Relaxed structures from a DFT study of these cases:
- a single Cu adatom on bare tetragonal W2N(001), of the β-Mo2N type
- a 2-atom Cu cluster on bare tetragonal W2N(001), of the β-Mo2N type
- a 3-atom Cu cluster on bare tetragonal W2N(001), of the β-Mo2N type
- a 4-atom Cu cluster on bare tetragonal W2N(001), of the β-Mo2N type
- a 5-atom Cu cluster on bare tetragonal W2N(001), of the β-Mo2N type
- a 6-atom Cu cluster on bare tetragonal W2N(001), of the β-Mo2N type

They can include metastable forms and reference structures, such as a clean host or a free molecule. Learned potentials proposed many of the starting structures, and made any amorphous part.

A slab (Cu5N32W64), relaxed in PBEsol with the first 48 atoms held:
101
Lattice="12.1025 0 0 0 12.1025 0 0 0 24.8" pbc="T T F"
W 3.026 0 2
W 9.077 0 2
W 0 3.026 2
W 6.051 3.026 2
W 3.026 6.051 2
W 9.077 6.051 2
W 0 9.077 2
W 6.051 9.077 2
N 4.538 1.513 2.143
N 10.59 1.513 2.143
N 1.513 4.538 2.143
N 7.564 4.538 2.143
N 4.538 7.564 2.143
N 10.59 7.564 2.143
N 1.513 10.59 2.143
N 7.564 10.59 2.143
W 0 0 2.286
W 6.051 0 2.286
W 3.026 3.026 2.286
W 9.077 3.026 2.286
W 0 6.051 2.286
W 6.051 6.051 2.286
W 3.026 9.077 2.286
W 9.077 9.077 2.286
W 1.513 1.513 3.96
W 7.564 1.513 3.96
W 4.538 4.538 3.96
W 10.59 4.538 3.96
W 1.513 7.564 3.96
W 7.564 7.564 3.96
W 4.538 10.59 3.96
W 10.59 10.59 3.96
N 3.026 0 4.103
N 9.077 0 4.103
N 0 3.026 4.103
N 6.051 3.026 4.103
N 3.026 6.051 4.103
N 9.077 6.051 4.103
N 0 9.077 4.103
N 6.051 9.077 4.103
W 4.538 1.513 4.246
W 10.59 1.513 4.246
W 1.513 4.538 4.246
W 7.564 4.538 4.246
W 4.538 7.564 4.246
W 10.59 7.564 4.246
W 1.513 10.59 4.246
W 7.564 10.59 4.246
W 12.069 0.008 6.075
N 1.507 1.512 6.07
N 7.56 1.519 6.074
W 3.016 3.018 6.147
W 9.079 3.026 6.136
N 4.541 4.536 6.074
N 10.594 4.544 6.069
W 0.016 6.058 6.13
W 6.056 6.05 6.132
N 1.519 7.564 6.078
N 7.567 7.572 6.068
W 3.037 9.039 6.117
W 9.084 9.089 6.112
N 4.536 10.588 6.068
N 10.588 10.595 6.052
W 6.053 12.094 6.143
W 9.061 0 6.325
W 3.077 0.052 6.301
W 0.006 3.029 6.329
W 6.05 3.026 6.329
W 3.026 6.041 6.327
W 9.049 6.023 6.314
W 12.058 9.043 6.318
W 6.05 9.084 6.327
W 1.56 10.627 7.887
W 4.557 1.525 7.977
W 10.591 1.525 7.979
W 1.515 4.541 7.976
W 7.567 4.539 7.972
W 4.552 7.556 7.98
W 10.6 7.576 8.012
W 7.578 10.597 7.988
W 1.562 1.543 8.082
W 7.572 1.509 8.069
W 4.53 4.545 8.069
W 10.568 4.515 8.063
W 1.44 7.55 8.126
W 7.522 7.53 8.062
W 4.552 10.629 8.072
W 10.522 10.551 8.128
N 12.08 0.048 8.194
N 6.061 0.017 8.347
N 9.056 3.028 8.344
N 12.088 5.992 8.303
N 3.095 9.045 8.291
N 9.008 9.033 8.261
N 3.048 3.038 8.36
N 6.046 6.018 8.351
Cu 12.001 9 9.659
Cu 0.49 11.503 10.024
Cu 2.225 9.42 10.06
Cu 10.456 10.579 10.676
Cu 0.572 9.899 11.704

A slab (Cu5N32W64, net moment 1.3 μB), relaxed in r2SCAN+rVV10 with the first 48 atoms held:
101
Lattice="12.1025 0 0 0 12.1025 0 0 0 24.8" pbc="T T F"
W 3.026 0 2
W 9.077 0 2
W 0 3.026 2
W 6.051 3.026 2
W 3.026 6.051 2
W 9.077 6.051 2
W 0 9.077 2
W 6.051 9.077 2
N 4.538 1.513 2.143
N 10.59 1.513 2.143
N 1.513 4.538 2.143
N 7.564 4.538 2.143
N 4.538 7.564 2.143
N 10.59 7.564 2.143
N 1.513 10.59 2.143
N 7.564 10.59 2.143
W 0 0 2.286
W 6.051 0 2.286
W 3.026 3.026 2.286
W 9.077 3.026 2.286
W 0 6.051 2.286
W 6.051 6.051 2.286
W 3.026 9.077 2.286
W 9.077 9.077 2.286
W 1.513 1.513 3.96
W 7.564 1.513 3.96
W 4.538 4.538 3.96
W 10.59 4.538 3.96
W 1.513 7.564 3.96
W 7.564 7.564 3.96
W 4.538 10.59 3.96
W 10.59 10.59 3.96
N 3.026 0 4.103
N 9.077 0 4.103
N 0 3.026 4.103
N 6.051 3.026 4.103
N 3.026 6.051 4.103
N 9.077 6.051 4.103
N 0 9.077 4.103
N 6.051 9.077 4.103
W 4.538 1.513 4.246
W 10.59 1.513 4.246
W 1.513 4.538 4.246
W 7.564 4.538 4.246
W 4.538 7.564 4.246
W 10.59 7.564 4.246
W 1.513 10.59 4.246
W 7.564 10.59 4.246
W 0 6.051 5.877
W 0 0 6.084
W 6.051 0 6.113
N 1.52 1.506 6.082
N 7.564 1.513 6.065
W 3.068 2.983 6.131
W 9.077 3.026 6.137
N 4.546 4.531 6.082
N 10.601 4.55 6.082
W 6.051 6.051 6.084
N 1.502 7.553 6.082
N 7.557 7.571 6.081
W 3.025 9.077 6.137
W 9.035 9.119 6.13
N 4.538 10.59 6.065
N 10.583 10.597 6.081
W 3.038 0.005 6.34
W 6.046 3.014 6.34
W 12.05 2.97 6.315
W 9.022 5.999 6.314
W 3.081 6.104 6.315
W 0.052 9.132 6.314
W 6.056 9.089 6.34
W 9.065 12.098 6.34
N 0 6.051 7.89
W 4.563 1.489 7.981
W 10.663 1.53 8.041
W 1.479 4.572 7.969
W 7.582 4.612 8.041
W 4.521 7.491 8.041
W 10.624 7.53 7.968
W 1.439 10.572 8.041
W 7.54 10.614 7.98
W 7.564 1.513 8.066
W 1.501 1.603 8.105
W 10.502 4.451 8.133
W 4.449 4.551 8.105
W 7.654 7.552 8.105
W 1.601 7.652 8.133
W 10.602 10.5 8.105
W 4.539 10.59 8.066
N 0 0 8.23
N 6.051 6.051 8.23
N 3.086 2.966 8.323
N 9.015 2.964 8.34
N 3.088 9.139 8.34
N 9.017 9.137 8.323
N 6.051 0 8.369
Cu 0.052 3.261 9.653
Cu 2.79 6 9.653
Cu 9.312 6.103 9.653
Cu 12.051 8.842 9.653
Cu 0 6.053 9.912

A slab (Cu5N32W64), relaxed in RPBE with the first 48 atoms held:
101
Lattice="12.1025 0 0 0 12.1025 0 0 0 24.8" pbc="T T F"
W 3.026 0 2
W 9.077 0 2
W 0 3.026 2
W 6.051 3.026 2
W 3.026 6.051 2
W 9.077 6.051 2
W 0 9.077 2
W 6.051 9.077 2
N 4.538 1.513 2.143
N 10.59 1.513 2.143
N 1.513 4.538 2.143
N 7.564 4.538 2.143
N 4.538 7.564 2.143
N 10.59 7.564 2.143
N 1.513 10.59 2.143
N 7.564 10.59 2.143
W 0 0 2.286
W 6.051 0 2.286
W 3.026 3.026 2.286
W 9.077 3.026 2.286
W 0 6.051 2.286
W 6.051 6.051 2.286
W 3.026 9.077 2.286
W 9.077 9.077 2.286
W 1.513 1.513 3.96
W 7.564 1.513 3.96
W 4.538 4.538 3.96
W 10.59 4.538 3.96
W 1.513 7.564 3.96
W 7.564 7.564 3.96
W 4.538 10.59 3.96
W 10.59 10.59 3.96
N 3.026 0 4.103
N 9.077 0 4.103
N 0 3.026 4.103
N 6.051 3.026 4.103
N 3.026 6.051 4.103
N 9.077 6.051 4.103
N 0 9.077 4.103
N 6.051 9.077 4.103
W 4.538 1.513 4.246
W 10.59 1.513 4.246
W 1.513 4.538 4.246
W 7.564 4.538 4.246
W 4.538 7.564 4.246
W 10.59 7.564 4.246
W 1.513 10.59 4.246
W 7.564 10.59 4.246
W 0 6.051 5.984
N 1.519 1.508 6.138
N 7.566 1.515 6.126
N 4.543 4.532 6.138
N 10.596 4.545 6.131
N 1.507 7.558 6.131
N 7.56 7.57 6.138
N 4.537 10.588 6.126
N 10.584 10.594 6.138
W 0 0 6.196
W 6.051 0 6.194
W 3.051 3.001 6.204
W 9.083 3.032 6.218
W 6.051 6.051 6.196
W 3.019 9.071 6.218
W 9.052 9.102 6.204
W 3.035 0.005 6.408
W 6.046 3.017 6.408
W 12.066 2.986 6.382
W 9.037 6.014 6.381
W 3.066 6.088 6.382
W 0.037 9.117 6.381
W 6.056 9.086 6.408
W 9.068 12.098 6.408
N 0 6.051 8.031
W 4.551 1.5 8.086
W 10.637 1.536 8.139
W 1.496 4.556 8.091
W 7.588 4.585 8.139
W 4.515 7.517 8.139
W 10.607 7.547 8.091
W 1.466 10.566 8.139
W 7.551 10.603 8.086
W 7.548 1.497 8.16
W 1.48 1.573 8.197
W 10.522 4.471 8.226
W 4.478 4.572 8.197
W 7.625 7.531 8.197
W 1.581 7.632 8.226
W 10.623 10.529 8.197
W 4.555 10.606 8.16
N 0 0 8.403
N 3.078 2.973 8.433
N 6.051 6.051 8.403
N 9.024 9.129 8.433
N 6.051 0 8.519
N 9.018 2.966 8.456
N 3.085 9.136 8.456
Cu 0.038 3.267 9.879
Cu 2.784 6.014 9.879
Cu 9.318 6.089 9.879
Cu 12.065 8.835 9.879
Cu 12.101 6.053 10.144

A slab (Cu5N32W64, net moment 0.9 μB), relaxed in r2SCAN+rVV10 with the first 48 atoms held:
101
Lattice="12.1025 0 0 0 12.1025 0 0 0 24.8" pbc="T T F"
W 3.026 0 2
W 9.077 0 2
W 0 3.026 2
W 6.051 3.026 2
W 3.026 6.051 2
W 9.077 6.051 2
W 0 9.077 2
W 6.051 9.077 2
N 4.538 1.513 2.143
N 10.59 1.513 2.143
N 1.513 4.538 2.143
N 7.564 4.538 2.143
N 4.538 7.564 2.143
N 10.59 7.564 2.143
N 1.513 10.59 2.143
N 7.564 10.59 2.143
W 0 0 2.286
W 6.051 0 2.286
W 3.026 3.026 2.286
W 9.077 3.026 2.286
W 0 6.051 2.286
W 6.051 6.051 2.286
W 3.026 9.077 2.286
W 9.077 9.077 2.286
W 1.513 1.513 3.96
W 7.564 1.513 3.96
W 4.538 4.538 3.96
W 10.59 4.538 3.96
W 1.513 7.564 3.96
W 7.564 7.564 3.96
W 4.538 10.59 3.96
W 10.59 10.59 3.96
N 3.026 0 4.103
N 9.077 0 4.103
N 0 3.026 4.103
N 6.051 3.026 4.103
N 3.026 6.051 4.103
N 9.077 6.051 4.103
N 0 9.077 4.103
N 6.051 9.077 4.103
W 4.538 1.513 4.246
W 10.59 1.513 4.246
W 1.513 4.538 4.246
W 7.564 4.538 4.246
W 4.538 7.564 4.246
W 10.59 7.564 4.246
W 1.513 10.59 4.246
W 7.564 10.59 4.246
W 12.079 0.01 5.922
N 1.498 1.495 6.087
N 7.551 1.515 6.063
W 3.03 3.026 6.127
W 9.07 3.053 6.129
N 4.542 4.53 6.068
N 10.589 4.542 6.087
W 6.066 6.04 6.114
W 0.006 6.056 6.112
N 1.513 7.564 6.079
N 7.574 7.564 6.069
W 3.059 9.044 6.102
W 9.091 9.085 6.149
N 4.536 10.574 6.083
N 10.595 10.598 6.077
W 6.038 12.083 6.122
W 3.082 0.055 6.327
W 6.089 3.049 6.335
W 0.026 3.052 6.332
W 9.062 6.039 6.343
W 3.046 6.061 6.334
W 12.044 9.024 6.329
W 6.056 9.06 6.333
W 9.041 12.087 6.314
W 4.544 1.464 8.033
W 10.62 1.463 7.977
W 1.47 4.54 8.03
W 7.567 4.545 7.984
W 4.584 7.515 7.975
W 10.646 7.574 8.049
W 1.452 10.639 7.961
W 7.543 10.607 7.973
N 12.064 12.091 7.968
W 7.621 1.514 8.063
W 1.661 1.655 8.134
W 10.614 4.463 8.113
W 4.556 4.564 8.066
W 1.495 7.609 8.121
W 7.566 7.565 8.07
W 10.474 10.509 8.115
W 4.516 10.639 8.129
N 3.144 8.979 8.23
N 6.105 0.011 8.316
N 9.044 3.04 8.338
N 3.125 3.109 8.338
N 12.098 6.046 8.276
N 6.094 6.034 8.376
N 9 9.04 8.375
Cu 12.092 2.808 9.637
Cu 0.053 9.22 9.616
Cu 2.958 12.084 9.627
Cu 0.529 0.203 9.979
Cu 2.397 9.767 10.086

A slab (Cu5N32W64), relaxed in RPBE with the first 48 atoms held:
101
Lattice="12.1025 0 0 0 12.1025 0 0 0 24.8" pbc="T T F"
W 3.026 0 2
W 9.077 0 2
W 0 3.026 2
W 6.051 3.026 2
W 3.026 6.051 2
W 9.077 6.051 2
W 0 9.077 2
W 6.051 9.077 2
N 4.538 1.513 2.143
N 10.59 1.513 2.143
N 1.513 4.538 2.143
N 7.564 4.538 2.143
N 4.538 7.564 2.143
N 10.59 7.564 2.143
N 1.513 10.59 2.143
N 7.564 10.59 2.143
W 0 0 2.286
W 6.051 0 2.286
W 3.026 3.026 2.286
W 9.077 3.026 2.286
W 0 6.051 2.286
W 6.051 6.051 2.286
W 3.026 9.077 2.286
W 9.077 9.077 2.286
W 1.513 1.513 3.96
W 7.564 1.513 3.96
W 4.538 4.538 3.96
W 10.59 4.538 3.96
W 1.513 7.564 3.96
W 7.564 7.564 3.96
W 4.538 10.59 3.96
W 10.59 10.59 3.96
N 3.026 0 4.103
N 9.077 0 4.103
N 0 3.026 4.103
N 6.051 3.026 4.103
N 3.026 6.051 4.103
N 9.077 6.051 4.103
N 0 9.077 4.103
N 6.051 9.077 4.103
W 4.538 1.513 4.246
W 10.59 1.513 4.246
W 1.513 4.538 4.246
W 7.564 4.538 4.246
W 4.538 7.564 4.246
W 10.59 7.564 4.246
W 1.513 10.59 4.246
W 7.564 10.59 4.246
W 0.008 0.007 6.071
N 1.511 1.508 6.13
N 7.564 1.516 6.136
N 4.531 4.536 6.125
N 10.589 4.544 6.12
N 1.518 7.566 6.144
N 7.569 7.563 6.125
N 4.54 10.592 6.129
N 10.603 10.598 6.133
W 6.055 0.001 6.176
W 3.006 3.015 6.218
W 9.065 3.021 6.204
W 6.054 6.046 6.19
W 0.014 6.058 6.202
W 3.031 9.066 6.212
W 9.082 9.082 6.204
W 3.048 0.021 6.401
W 0.001 3.041 6.391
W 6.064 3.052 6.396
W 3.033 6.05 6.401
W 9.053 6.021 6.398
W 6.033 9.058 6.391
W 12.077 9.055 6.406
W 9.066 12.093 6.398
W 4.54 1.487 8.119
W 10.619 1.478 8.12
W 7.555 4.54 8.086
W 1.502 4.557 8.076
W 4.564 7.544 8.079
W 10.622 7.564 8.122
W 7.558 10.622 8.114
N 0.018 0.018 8.166
W 7.607 1.5 8.199
W 1.578 1.597 8.201
W 4.546 4.543 8.159
W 10.584 4.505 8.155
W 1.464 7.595 8.211
W 7.53 7.554 8.156
W 10.466 10.493 8.23
W 1.512 10.613 8.18
W 4.499 10.598 8.193
N 6.048 0.001 8.364
N 12.097 6.006 8.438
N 3.088 8.996 8.409
N 9.002 8.999 8.442
N 3.05 3.096 8.475
N 9.062 3.06 8.459
N 6.055 6.028 8.51
Cu 9.133 0.01 9.841
Cu 3.053 0.076 9.807
Cu 12.024 9.083 9.837
Cu 11.496 11.578 10.37
Cu 1.61 10.537 10.815

A slab (Cu6N32W64), relaxed in PBEsol with the first 48 atoms held:
102
Lattice="12.1025 0 0 0 12.1025 0 0 0 24.8" pbc="T T F"
W 3.026 0 2
W 9.077 0 2
W 0 3.026 2
W 6.051 3.026 2
W 3.026 6.051 2
W 9.077 6.051 2
W 0 9.077 2
W 6.051 9.077 2
N 4.538 1.513 2.143
N 10.59 1.513 2.143
N 1.513 4.538 2.143
N 7.564 4.538 2.143
N 4.538 7.564 2.143
N 10.59 7.564 2.143
N 1.513 10.59 2.143
N 7.564 10.59 2.143
W 0 0 2.286
W 6.051 0 2.286
W 3.026 3.026 2.286
W 9.077 3.026 2.286
W 0 6.051 2.286
W 6.051 6.051 2.286
W 3.026 9.077 2.286
W 9.077 9.077 2.286
W 1.513 1.513 3.96
W 7.564 1.513 3.96
W 4.538 4.538 3.96
W 10.59 4.538 3.96
W 1.513 7.564 3.96
W 7.564 7.564 3.96
W 4.538 10.59 3.96
W 10.59 10.59 3.96
N 3.026 0 4.103
N 9.077 0 4.103
N 0 3.026 4.103
N 6.051 3.026 4.103
N 3.026 6.051 4.103
N 9.077 6.051 4.103
N 0 9.077 4.103
N 6.051 9.077 4.103
W 4.538 1.513 4.246
W 10.59 1.513 4.246
W 1.513 4.538 4.246
W 7.564 4.538 4.246
W 4.538 7.564 4.246
W 10.59 7.564 4.246
W 1.513 10.59 4.246
W 7.564 10.59 4.246
W 9.079 9.079 5.934
W 0 0 6.124
W 6.019 0.028 6.127
N 1.514 1.514 6.059
N 7.558 1.515 6.073
W 3.029 3.029 6.119
W 9.078 3.028 6.104
N 4.542 4.542 6.06
N 10.593 4.537 6.07
W 0.028 6.02 6.127
W 6.055 6.055 6.131
N 1.515 7.558 6.073
N 7.573 7.573 6.07
W 3.028 9.078 6.104
N 4.537 10.592 6.071
N 10.585 10.585 6.069
W 3.036 0.02 6.31
W 9.114 0.04 6.298
W 0.02 3.035 6.31
W 6.036 3.012 6.314
W 3.012 6.036 6.314
W 9.033 6.013 6.307
W 6.013 9.032 6.308
W 0.04 9.113 6.298
W 4.524 1.526 7.977
W 10.545 1.512 8.018
W 1.526 4.524 7.977
W 7.601 4.531 8.022
W 4.532 7.602 8.022
W 10.564 7.587 7.992
N 9.055 9.055 7.967
W 1.512 10.545 8.019
W 7.587 10.564 7.992
W 7.583 1.449 8.091
W 1.524 1.524 8.051
W 4.517 4.517 8.053
W 10.589 4.59 8.088
W 7.462 7.462 8.149
W 1.449 7.583 8.091
W 4.59 10.588 8.089
W 10.698 10.697 8.115
N 9.08 3.023 8.242
N 3.023 9.08 8.243
N 0.067 0.067 8.309
N 6.001 0.056 8.294
N 0.056 6.001 8.294
N 5.973 5.974 8.295
N 3.02 3.02 8.355
Cu 9.118 6.114 9.592
Cu 6.116 9.119 9.593
Cu 11.953 9.062 9.616
Cu 9.062 11.956 9.615
Cu 9.433 9.441 9.972
Cu 7.807 7.805 10.632

A slab (Cu6N32W64), relaxed in PBEsol with the first 48 atoms held:
102
Lattice="12.1025 0 0 0 12.1025 0 0 0 24.8" pbc="T T F"
W 3.026 0 2
W 9.077 0 2
W 0 3.026 2
W 6.051 3.026 2
W 3.026 6.051 2
W 9.077 6.051 2
W 0 9.077 2
W 6.051 9.077 2
N 4.538 1.513 2.143
N 10.59 1.513 2.143
N 1.513 4.538 2.143
N 7.564 4.538 2.143
N 4.538 7.564 2.143
N 10.59 7.564 2.143
N 1.513 10.59 2.143
N 7.564 10.59 2.143
W 0 0 2.286
W 6.051 0 2.286
W 3.026 3.026 2.286
W 9.077 3.026 2.286
W 0 6.051 2.286
W 6.051 6.051 2.286
W 3.026 9.077 2.286
W 9.077 9.077 2.286
W 1.513 1.513 3.96
W 7.564 1.513 3.96
W 4.538 4.538 3.96
W 10.59 4.538 3.96
W 1.513 7.564 3.96
W 7.564 7.564 3.96
W 4.538 10.59 3.96
W 10.59 10.59 3.96
N 3.026 0 4.103
N 9.077 0 4.103
N 0 3.026 4.103
N 6.051 3.026 4.103
N 3.026 6.051 4.103
N 9.077 6.051 4.103
N 0 9.077 4.103
N 6.051 9.077 4.103
W 4.538 1.513 4.246
W 10.59 1.513 4.246
W 1.513 4.538 4.246
W 7.564 4.538 4.246
W 4.538 7.564 4.246
W 10.59 7.564 4.246
W 1.513 10.59 4.246
W 7.564 10.59 4.246
W 12.097 0.006 5.949
W 6.051 0.004 6.099
N 1.501 1.509 6.075
N 7.56 1.52 6.069
W 3.023 3.015 6.135
W 9.047 3.056 6.127
N 4.536 4.536 6.061
N 10.583 4.543 6.07
W 6.05 6.052 6.119
W 12.099 6.052 6.1
N 1.519 7.56 6.068
N 7.567 7.567 6.06
W 3.069 9.034 6.115
W 9.088 9.08 6.135
N 4.543 10.584 6.067
N 10.594 10.602 6.075
W 3.072 0.044 6.293
W 6.059 3.044 6.313
W 0.032 3.067 6.306
W 9.059 6.043 6.313
W 3.051 6.069 6.31
W 12.059 9.031 6.293
W 6.033 9.052 6.309
W 9.035 12.071 6.306
N 12.092 0.009 7.971
W 4.528 1.463 8.025
W 10.6 1.502 8.039
W 1.478 4.537 8.018
W 7.541 4.561 7.977
W 4.552 7.551 7.979
W 10.639 7.576 8.025
W 1.51 10.592 7.972
W 7.565 10.624 8.017
W 7.607 1.507 8.089
W 1.602 1.591 8.123
W 4.545 4.547 8.054
W 10.596 4.495 8.09
W 1.49 7.622 8.082
W 7.555 7.558 8.054
W 10.512 10.502 8.122
W 4.482 10.612 8.082
N 0.002 6.055 8.241
N 6.048 12.101 8.24
N 3.088 3.081 8.312
N 9.006 3.096 8.282
N 3.079 9.024 8.283
N 9.021 9.014 8.311
N 6.047 6.056 8.351
Cu 0.031 2.993 9.586
Cu 0.054 9.244 9.626
Cu 2.866 12.049 9.624
Cu 9.104 12.07 9.585
Cu 0.34 11.786 9.973
Cu 10.782 1.315 10.561

A slab (Cu6N32W64), relaxed in PBEsol with the first 48 atoms held:
102
Lattice="12.1025 0 0 0 12.1025 0 0 0 24.8" pbc="T T F"
W 3.026 0 2
W 9.077 0 2
W 0 3.026 2
W 6.051 3.026 2
W 3.026 6.051 2
W 9.077 6.051 2
W 0 9.077 2
W 6.051 9.077 2
N 4.538 1.513 2.143
N 10.59 1.513 2.143
N 1.513 4.538 2.143
N 7.564 4.538 2.143
N 4.538 7.564 2.143
N 10.59 7.564 2.143
N 1.513 10.59 2.143
N 7.564 10.59 2.143
W 0 0 2.286
W 6.051 0 2.286
W 3.026 3.026 2.286
W 9.077 3.026 2.286
W 0 6.051 2.286
W 6.051 6.051 2.286
W 3.026 9.077 2.286
W 9.077 9.077 2.286
W 1.513 1.513 3.96
W 7.564 1.513 3.96
W 4.538 4.538 3.96
W 10.59 4.538 3.96
W 1.513 7.564 3.96
W 7.564 7.564 3.96
W 4.538 10.59 3.96
W 10.59 10.59 3.96
N 3.026 0 4.103
N 9.077 0 4.103
N 0 3.026 4.103
N 6.051 3.026 4.103
N 3.026 6.051 4.103
N 9.077 6.051 4.103
N 0 9.077 4.103
N 6.051 9.077 4.103
W 4.538 1.513 4.246
W 10.59 1.513 4.246
W 1.513 4.538 4.246
W 7.564 4.538 4.246
W 4.538 7.564 4.246
W 10.59 7.564 4.246
W 1.513 10.59 4.246
W 7.564 10.59 4.246
W 0.002 6.053 5.936
W 0.001 0.003 6.1
W 6.056 0.005 6.115
N 1.515 1.511 6.071
N 7.568 1.516 6.059
W 3.046 3.002 6.127
W 9.083 3.031 6.128
N 4.541 4.532 6.072
N 10.598 4.546 6.069
W 6.054 6.052 6.1
N 1.507 7.558 6.072
N 7.562 7.567 6.071
W 3.025 9.076 6.125
W 9.054 9.097 6.127
N 4.54 10.592 6.059
N 10.584 10.592 6.072
W 3.046 0.01 6.31
W 6.038 3.01 6.314
W 12.065 2.995 6.31
W 9.046 6.014 6.309
W 3.058 6.081 6.302
W 0.03 9.11 6.302
W 6.061 9.097 6.309
W 9.062 12.09 6.313
W 4.55 1.499 7.971
W 10.627 1.505 8.016
W 1.481 4.563 7.997
W 7.556 4.576 8.015
N 12.081 6.029 7.972
W 4.542 7.517 8.012
W 10.614 7.532 7.997
W 1.466 10.593 8.012
W 4.55 10.601 8.049
W 7.55 10.601 7.971
W 7.545 1.493 8.05
W 1.512 1.565 8.088
W 10.49 4.439 8.146
W 4.48 4.559 8.089
W 7.616 7.563 8.087
W 1.63 7.681 8.115
W 10.61 10.531 8.089
N 6.05 6.055 8.238
N 0.003 12.101 8.238
N 3.082 2.978 8.296
N 9.003 2.951 8.291
N 3.095 9.146 8.31
N 9.029 9.134 8.295
N 6.047 12.098 8.352
Cu 0.03 3.077 9.591
Cu 2.888 6.043 9.608
Cu 9.128 6.081 9.591
Cu 12.095 8.94 9.608
Cu 0.405 6.456 9.995
Cu 10.868 4.817 10.614

A slab (Cu6N32W64), relaxed in PBEsol with the first 48 atoms held:
102
Lattice="12.1025 0 0 0 12.1025 0 0 0 24.8" pbc="T T F"
W 3.026 0 2
W 9.077 0 2
W 0 3.026 2
W 6.051 3.026 2
W 3.026 6.051 2
W 9.077 6.051 2
W 0 9.077 2
W 6.051 9.077 2
N 4.538 1.513 2.143
N 10.59 1.513 2.143
N 1.513 4.538 2.143
N 7.564 4.538 2.143
N 4.538 7.564 2.143
N 10.59 7.564 2.143
N 1.513 10.59 2.143
N 7.564 10.59 2.143
W 0 0 2.286
W 6.051 0 2.286
W 3.026 3.026 2.286
W 9.077 3.026 2.286
W 0 6.051 2.286
W 6.051 6.051 2.286
W 3.026 9.077 2.286
W 9.077 9.077 2.286
W 1.513 1.513 3.96
W 7.564 1.513 3.96
W 4.538 4.538 3.96
W 10.59 4.538 3.96
W 1.513 7.564 3.96
W 7.564 7.564 3.96
W 4.538 10.59 3.96
W 10.59 10.59 3.96
N 3.026 0 4.103
N 9.077 0 4.103
N 0 3.026 4.103
N 6.051 3.026 4.103
N 3.026 6.051 4.103
N 9.077 6.051 4.103
N 0 9.077 4.103
N 6.051 9.077 4.103
W 4.538 1.513 4.246
W 10.59 1.513 4.246
W 1.513 4.538 4.246
W 7.564 4.538 4.246
W 4.538 7.564 4.246
W 10.59 7.564 4.246
W 1.513 10.59 4.246
W 7.564 10.59 4.246
W 0.005 6.046 5.954
W 0.002 -0.001 6.098
W 6.051 0 6.113
N 1.52 1.508 6.069
N 7.567 1.515 6.06
W 3.052 2.999 6.123
W 9.083 3.04 6.136
N 4.544 4.531 6.069
N 10.601 4.542 6.076
W 6.053 6.049 6.099
N 1.509 7.553 6.077
N 7.559 7.57 6.066
W 3.011 9.071 6.136
W 9.037 9.116 6.109
N 4.536 10.587 6.06
N 10.583 10.594 6.067
W 3.043 0.006 6.313
W 6.045 3.008 6.312
W 12.077 2.987 6.308
W 9.036 6.012 6.295
W 3.064 6.078 6.308
W 0.039 9.118 6.295
W 6.066 9.101 6.31
W 9.053 12.088 6.31
W 4.558 1.493 7.971
W 10.624 1.518 8.013
W 1.505 4.546 8.033
W 7.58 4.586 8.021
N 0.009 6.042 7.978
W 4.533 7.529 8.013
W 10.587 7.566 7.97
W 1.465 10.574 8.021
W 7.553 10.601 7.973
W 1.502 1.547 8.086
W 7.557 1.505 8.052
W 4.505 4.548 8.086
W 10.513 4.466 8.124
W 7.612 7.535 8.079
W 1.584 7.641 8.124
W 10.618 10.543 8.079
W 4.546 10.597 8.052
N 6.055 6.052 8.241
N -0.001 12.1 8.241
N 3.094 2.957 8.277
N 9.018 2.973 8.308
N 3.078 9.135 8.308
N 9.023 9.131 8.276
N 6.055 12.099 8.35
Cu 12.076 3.048 9.585
Cu 3.002 6.078 9.583
Cu 9.228 6.102 9.617
Cu 12.051 8.928 9.617
Cu 11.717 6.44 9.998
Cu 1.262 4.789 10.543
